Relaxed structures from a DFT study of a free-standing (111) film of 5 cation layers cut from non-polar orthorhombic (Pbcn) ZrO2; indexed on a 5.0 × 5.6 × 5.2 Å cell, with 4 H2O taken up on each face per 48 Å² cell

They can include metastable forms, forms that only their symmetry keeps from distorting, and reference structures, such as a clean host or a free molecule. Many lattices were held, and may come from another functional. Learned potentials proposed many of the starting structures, and made any amorphous part.

A film (16 H, 48 O and 20 Zr atoms), relaxed in r2SCAN+rVV10:
84
Lattice="7.2216 0 0 -3.5017 6.6749 0 0 0 32.5" pbc="T T F"
O 3.023 4.76 7
H 0.764 2.544 7.215
H 2.17 4.372 7.297
H 3.006 5.668 7.325
H -1.97 4.789 7.445
H -0.436 4.395 7.642
H 3.818 3.261 7.768
O -1.118 5.11 7.77
O 0.823 3.254 7.864
H 5.702 1.576 8.393
O 4.117 2.588 8.405
H 2.831 1.467 8.633
O 6.451 1.14 8.847
O 2.111 1.036 9.162
O 0.941 5.549 9.5
Zr 0.691 2.59 9.846
O 4.194 5.249 9.939
Zr -0.972 5.834 9.964
O -0.946 3.686 10.336
Zr 2.531 6.383 10.347
Zr 4.274 3.144 10.382
O 2.267 3.384 10.872
O 4.549 1.224 11.053
O 0.276 1.111 11.273
O -0.823 6 11.986
O 2.167 5.87 12.328
O 4.362 3.675 12.488
Zr 4.129 0.656 13.007
O 0.396 3.352 13.046
Zr 2.367 3.966 13.05
Zr 0.484 1.176 13.306
O 2.477 1.795 13.359
Zr -1.235 4.521 13.403
O 5.745 1.494 13.933
O -2.705 5.994 14.109
O 0.232 5.827 14.394
O 2.652 4.089 15.049
O -1.627 3.952 15.36
O 0.623 1.748 15.489
O 3.884 1.443 16.057
Zr 5.879 2.057 16.074
Zr 4.105 5.428 16.07
Zr 2.234 2.578 16.425
Zr 0.459 5.949 16.421
O 2.455 6.563 16.438
O -1.506 6.259 17.006
O 0.746 4.054 17.136
O 3.688 3.916 17.447
O -1.113 2.178 18.102
O 1.824 2.013 18.387
O 0.594 6.512 18.563
Zr 0.353 3.484 19.093
O 3.863 6.211 19.136
Zr 2.136 0.155 19.19
Zr 3.971 4.04 19.446
O -1.278 4.653 19.449
Zr 5.712 0.674 19.489
O 1.977 4.332 20.008
O 4.174 2.136 20.168
O -0.058 2.006 20.51
O 2.345 0.22 21.223
O 5.294 0.108 21.444
O 4.072 4.623 21.624
Zr 3.811 1.623 22.15
Zr 2.065 4.863 22.114
O 0.064 4.321 22.16
Zr 0.091 2.173 22.532
O 2.147 2.757 22.556
Zr -1.573 5.416 22.649
O 5.4 2.459 22.996
O 0.511 0.296 23.334
O 3.393 0.19 23.648
H 3.511 6.54 23.863
O 2.226 5.418 24.09
H 0.639 6.429 24.103
O -1.702 4.755 24.632
O 0.237 2.897 24.727
H 2.526 4.745 24.728
H -0.444 3.613 24.854
H 1.09 3.218 25.051
H 3.342 2.344 25.176
H 4.175 3.642 25.203
H -1.64 5.466 25.279
O 3.323 3.252 25.5

A film (16 H, 48 O and 20 Zr atoms), relaxed in r2SCAN+rVV10:
84
Lattice="7.2216 0 0 -3.5017 6.6749 0 0 0 33.4" pbc="T T F"
H 2.58 0.862 6.998
O 2.53 1.586 7.627
H 1.392 3.051 8.2
H 2.304 1.173 8.498
H 3.824 2.455 8.528
H -0.451 4.448 8.555
H -1.976 4.358 8.711
O -1.245 5.026 8.694
O 0.933 3.482 8.937
O 4.411 2.863 9.192
H 5.795 1.646 9.323
H 1.159 4.938 9.556
O 6.505 1.169 9.803
O 2.099 1.05 10.18
O 0.986 5.695 10.191
Zr 0.76 2.499 10.779
Zr -1.039 5.91 10.841
O 4.208 5.278 10.874
Zr 4.319 3.114 11.207
O -0.909 3.689 11.216
Zr 2.605 6.438 11.307
O 2.311 3.447 11.751
O 4.553 1.199 11.927
O 0.236 1.083 12.271
O -0.798 6.004 12.864
O 2.128 5.855 13.224
O 4.403 3.645 13.361
Zr 4.138 0.66 13.902
Zr 2.423 3.958 13.927
O 0.432 3.368 13.962
Zr 0.501 1.204 14.285
O 2.496 1.802 14.268
Zr -1.212 4.523 14.273
O 5.745 1.489 14.855
O -2.714 5.982 14.988
O 0.206 5.861 15.301
O 2.657 4.096 15.944
O -1.621 3.954 16.244
O 0.627 1.747 16.418
O 3.882 1.456 16.988
Zr 5.867 2.072 16.989
Zr 4.109 5.432 16.958
Zr 2.24 2.606 17.34
Zr 0.46 5.961 17.324
O 2.458 6.569 17.337
O -1.508 6.255 17.914
O 0.747 4.066 18.043
O 3.696 3.931 18.348
O -1.111 2.19 19.012
O 1.828 2.027 19.298
O 0.595 6.523 19.469
Zr 0.353 3.497 20.003
O 3.863 6.223 20.05
Zr 2.136 0.166 20.093
Zr 5.712 0.685 20.398
Zr 3.972 4.054 20.353
O -1.278 4.664 20.36
O 1.979 4.346 20.914
O 4.178 2.151 21.076
O -0.057 2.019 21.419
O 2.347 0.236 22.126
O 5.294 0.121 22.352
O 4.074 4.632 22.531
Zr 2.067 4.876 23.022
Zr 3.812 1.64 23.057
O 0.066 4.333 23.064
Zr 0.093 2.186 23.439
O 2.148 2.771 23.465
Zr -1.57 5.433 23.551
O 5.402 2.471 23.905
O 0.509 0.307 24.237
O 3.393 0.205 24.552
H 3.512 6.552 24.769
O 2.224 5.43 24.999
H 0.639 6.443 25.008
O -1.7 4.769 25.534
O 0.238 2.909 25.635
H 2.526 4.757 25.636
H -0.444 3.625 25.759
H 1.09 3.232 25.958
H 3.346 2.359 26.081
H 4.179 3.657 26.102
H -1.64 5.479 26.183
O 3.327 3.268 26.402

A film (16 H, 48 O and 20 Zr atoms), relaxed in r2SCAN+rVV10:
84
Lattice="7.2216 0 0 -3.5017 6.6749 0 0 0 34.3" pbc="T T F"
H 2.573 0.852 7.007
O 2.529 1.58 7.631
H 1.392 3.039 8.202
H 2.305 1.174 8.507
H 3.829 2.446 8.523
H -0.447 4.44 8.554
H -1.973 4.35 8.708
O -1.242 5.018 8.692
O 0.934 3.473 8.938
O 4.416 2.853 9.187
H 5.798 1.639 9.322
H 1.16 4.932 9.555
O 6.506 1.163 9.804
O 2.102 1.046 10.18
O 0.986 5.688 10.19
Zr 0.759 2.493 10.781
Zr -1.039 5.904 10.839
O 4.209 5.27 10.867
Zr 4.318 3.105 11.201
O -0.91 3.681 11.216
Zr 2.607 6.429 11.305
O 2.313 3.442 11.749
O 4.554 1.19 11.924
O 0.238 1.074 12.271
O -0.797 5.994 12.86
O 2.128 5.845 13.221
O 4.402 3.634 13.358
Zr 4.141 0.654 13.897
Zr 2.423 3.948 13.924
O 0.434 3.358 13.955
Zr 0.502 1.194 14.287
O 2.497 1.793 14.26
Zr -1.21 4.511 14.266
O 5.746 1.48 14.853
O -2.715 5.967 14.982
O 0.209 5.849 15.293
O 2.651 4.082 15.947
O -1.618 3.942 16.24
O 0.631 1.751 16.414
Zr 4.108 5.404 16.948
O 3.883 1.448 16.989
Zr 5.869 2.061 16.993
Zr 0.478 5.942 17.31
O 2.465 6.556 17.313
Zr 2.239 2.599 17.354
O -1.505 6.253 17.888
O 0.745 4.062 18.062
O 3.698 3.921 18.355
O -1.083 2.155 19.01
O 1.842 2.037 19.32
O 0.602 6.524 19.449
Zr 2.127 0.136 20.016
Zr 0.337 3.493 20.036
O 3.851 6.212 20.043
O -1.306 4.646 20.347
Zr 5.709 0.675 20.406
Zr 3.926 4.056 20.377
O 1.946 4.372 20.943
O 4.22 2.16 21.081
O -0.077 2.01 21.442
O 2.391 0.255 22.031
O 5.296 0.14 22.379
O 4.035 4.562 22.554
Zr 3.74 1.576 22.997
O 0.035 4.324 23.086
Zr 2.029 4.899 23.1
O 2.137 2.735 23.433
Zr 0.162 2.102 23.463
Zr -1.634 5.512 23.521
O 0.526 0.285 24.121
O 5.36 2.318 24.113
O 3.343 0.168 24.498
H 5.187 3.075 24.748
H 0.55 6.367 24.979
O 1.933 5.151 25.115
O -1.807 4.533 25.365
O 0.368 2.989 25.61
H 1.099 3.655 25.595
H -0.426 3.567 25.749
H 0.323 0.159 25.793
H 2.52 5.56 25.778
H -2.265 4.969 26.101
O 3.82 6.428 26.669
H 0.057 0.482 27.293
